Relaxed structures: Fddd TiSi2(010) on P212121 BaGeO3(001)

4 cells of TiSi2(010) on 3 of BaGeO3(001), with [100] along [100]; the film is strained by +0.5% and −3.8% in the plane and +0.4% along its normal. The learned potential PET-MAD placed the film on the substrate, for up to three pairs of terminations. DFT then relaxed up to 6 Å on each side of the interface, with the rest of the substrate held and the rest of the film rigid, and the same atoms of each slab alone.

The interface (18 Ba, 18 Ge, 54 O, 48 Si and 24 Ti atoms), relaxed in r2SCAN+rVV10:
162
Lattice="4.5937 0 0 0 17.1001 0 0 0 44.8" pbc="T T F"
O 1.079 5.239 7.141
O 1.079 10.939 7.141
O 1.079 16.639 7.141
Ba 3.303 1.008 7.545
Ba 3.303 6.708 7.545
Ba 3.303 12.408 7.545
O 1.075 2.298 8.072
O 1.075 7.998 8.072
O 1.075 13.698 8.072
Ge 0.784 3.985 8.256
Ge 0.784 9.685 8.256
Ge 0.784 15.385 8.256
O 3.581 4.011 8.595
O 3.581 9.711 8.595
O 3.581 15.411 8.595
O 1.282 4.425 9.956
O 1.282 10.125 9.956
O 1.282 15.825 9.956
Ge 3.059 4.561 10.224
Ge 3.059 10.261 10.224
Ge 3.059 15.961 10.224
O 3.354 0.567 10.308
O 3.354 6.267 10.308
O 3.354 11.967 10.308
Ba 0.997 1.796 11.029
Ba 0.997 7.497 11.029
Ba 0.997 13.197 11.029
O 3.405 3.496 11.528
O 3.405 9.196 11.528
O 3.405 14.896 11.528
O 1.17 0.644 13.402
O 1.17 6.344 13.402
O 1.17 12.044 13.402
Ba 3.554 4.665 13.879
Ba 3.554 10.365 13.879
Ba 3.554 16.065 13.879
O 1.196 3.449 14.533
O 1.196 9.149 14.533
O 1.196 14.849 14.533
Ge 1.488 1.754 14.682
Ge 1.488 7.454 14.682
Ge 1.488 13.154 14.682
O 3.272 1.648 15
O 3.272 7.348 15
O 3.272 13.048 15
O 0.975 1.202 16.324
O 0.975 6.902 16.324
O 0.975 12.602 16.324
Ge 3.785 1.097 16.642
Ge 3.785 6.797 16.642
Ge 3.785 12.497 16.642
O 3.493 5.101 16.791
O 3.493 10.802 16.791
O 3.493 16.502 16.791
Ba 1.257 3.885 17.445
Ba 1.257 9.585 17.445
Ba 1.257 15.285 17.445
O 3.467 2.206 17.921
O 3.467 7.906 17.921
O 3.467 13.606 17.921
O 1.212 5.038 19.814
O 1.025 10.456 19.86
O 0.979 16.489 20.049
Ba 3.194 6.762 20.204
Ba 3.36 12.282 20.174
Ba 3.331 1.114 20.393
O 1.169 13.569 20.413
O 1.042 2.457 21.094
Ge 0.791 15.109 21.072
O 0.97 7.713 21.212
Ge 0.647 9.404 21.161
Ge 0.862 4.172 21.267
O 3.444 9.492 21.367
O 3.699 14.738 21.62
O 3.802 4.716 21.692
O 1.127 10.037 22.777
O 1.366 15.375 22.777
O 3.469 0.116 22.89
O 1.494 4.765 22.858
Ge 2.908 10.133 22.954
O 3.231 11.808 22.956
Ge 3.125 15.559 23.109
Ge 3.18 4.4 23.372
O 3.477 2.756 23.605
Ba 1.11 1.405 23.667
Ba 0.822 12.874 23.758
Ba 1.031 7.235 24.073
O 3.282 8.874 24.12
O 3.493 5.73 24.5
O 3.419 14.599 24.538
Si 3.39 9.229 25.911
Si 3.428 0.312 26.261
Si 1.923 3.538 26.334
Si 2.235 11.98 26.373
Ti 3.334 5.552 26.54
Ti 3.304 14.228 26.529
Ti 1.044 1.323 27.042
Ti 1.035 9.901 26.953
Si 2.203 7.701 27.447
Si 4.44 12.065 27.531
Si 4.377 3.51 27.575
Si 2.107 16.172 27.711
Si 1.025 5.599 27.834
Si 0.993 14.113 27.797
Si 3.341 1.496 28.31
Si 3.349 9.993 28.31
Ti 4.506 7.796 28.752
Ti 4.465 16.354 28.813
Ti 2.142 12.077 28.948
Ti 2.131 3.546 28.966
Si 3.331 5.685 29.529
Si 3.324 14.21 29.548
Si 1.006 1.385 29.69
Si 1.015 9.918 29.658
Si 4.43 3.533 30.23
Si 2.185 7.798 30.152
Si 4.442 12.062 30.221
Si 2.166 16.346 30.205
Ti 1.033 5.659 30.861
Ti 1.021 14.201 30.868
Ti 3.305 1.377 30.955
Ti 3.31 9.923 30.956
Si 2.161 3.51 31.676
Si 4.458 7.785 31.676
Si 2.161 12.06 31.676
Si 4.458 16.335 31.676
Si 1.014 1.372 32.279
Si 3.311 5.647 32.279
Si 1.014 9.922 32.279
Si 3.311 14.197 32.279
Ti 4.458 3.508 33.001
Ti 2.161 7.783 33.001
Ti 4.458 12.058 33.001
Ti 2.161 16.333 33.001
Si 3.308 1.37 33.707
Si 1.011 5.645 33.707
Si 3.308 9.92 33.707
Si 1.011 14.195 33.707
Si 2.167 3.508 34.294
Si 4.464 7.783 34.294
Si 2.167 12.058 34.294
Si 4.464 16.333 34.294
Ti 1.018 1.379 35.05
Ti 3.314 5.654 35.05
Ti 1.018 9.928 35.05
Ti 3.314 14.204 35.05
Si 4.436 3.511 35.824
Si 2.139 7.786 35.824
Si 4.436 12.061 35.824
Si 2.139 16.336 35.824
Si 3.386 1.405 36.192
Si 1.089 5.68 36.192
Si 3.386 9.955 36.192
Si 1.089 14.23 36.192
Ti 2.103 3.457 37.114
Ti 4.4 7.732 37.114
Ti 2.103 12.007 37.114
Ti 4.4 16.282 37.114
Si 1.741 0.813 37.709
Si 4.038 5.088 37.709
Si 1.741 9.363 37.709
Si 4.038 13.638 37.709

The strained slab of Fddd TiSi2(010) alone (48 Si and 24 Ti atoms), relaxed in r2SCAN+rVV10:
72
Lattice="4.5937 0 0 0 17.1001 0 0 0 25.6" pbc="T T F"
Si 2.787 3.015 7.047
Si 0.49 7.29 7.047
Si 2.787 11.565 7.047
Si 0.49 15.84 7.047
Ti 0.951 1.328 7.638
Ti 3.248 5.603 7.638
Ti 0.951 9.878 7.638
Ti 3.248 14.153 7.638
Si 4.539 3.554 8.507
Si 2.242 7.829 8.507
Si 4.539 12.104 8.507
Si 2.242 16.379 8.507
Si 3.261 1.405 8.915
Si 0.964 5.68 8.915
Si 3.261 9.955 8.915
Si 0.964 14.23 8.915
Ti 2.158 3.558 9.701
Ti 4.454 7.833 9.701
Ti 2.158 12.108 9.701
Ti 4.454 16.383 9.701
Si 1.013 1.408 10.433
Si 3.31 5.683 10.433
Si 1.013 9.958 10.433
Si 3.31 14.233 10.433
Si 4.456 3.544 11.048
Si 2.159 7.819 11.048
Si 4.456 12.095 11.048
Si 2.159 16.369 11.048
Ti 3.307 1.409 11.736
Ti 1.01 5.684 11.736
Ti 3.307 9.959 11.736
Ti 1.01 14.234 11.736
Si 2.159 3.544 12.501
Si 4.456 7.819 12.501
Si 2.159 12.094 12.501
Si 4.456 16.369 12.501
Si 1.012 1.406 13.104
Si 3.309 5.681 13.104
Si 1.012 9.956 13.104
Si 3.309 14.231 13.104
Ti 4.457 3.542 13.826
Ti 2.16 7.817 13.826
Ti 4.457 12.092 13.826
Ti 2.16 16.367 13.826
Si 3.306 1.404 14.532
Si 1.009 5.679 14.532
Si 3.306 9.954 14.532
Si 1.009 14.229 14.532
Si 2.166 3.542 15.119
Si 4.463 7.817 15.119
Si 2.166 12.092 15.119
Si 4.463 16.367 15.119
Ti 1.016 1.413 15.875
Ti 3.313 5.688 15.875
Ti 1.016 9.963 15.875
Ti 3.313 14.238 15.875
Si 4.434 3.546 16.649
Si 2.137 7.821 16.649
Si 4.434 12.096 16.649
Si 2.137 16.371 16.649
Si 3.385 1.44 17.017
Si 1.088 5.715 17.017
Si 3.385 9.99 17.017
Si 1.088 14.265 17.017
Ti 2.101 3.491 17.939
Ti 4.398 7.766 17.939
Ti 2.101 12.042 17.939
Ti 4.398 16.317 17.939
Si 1.739 0.847 18.535
Si 4.036 5.122 18.535
Si 1.739 9.397 18.535
Si 4.036 13.672 18.535
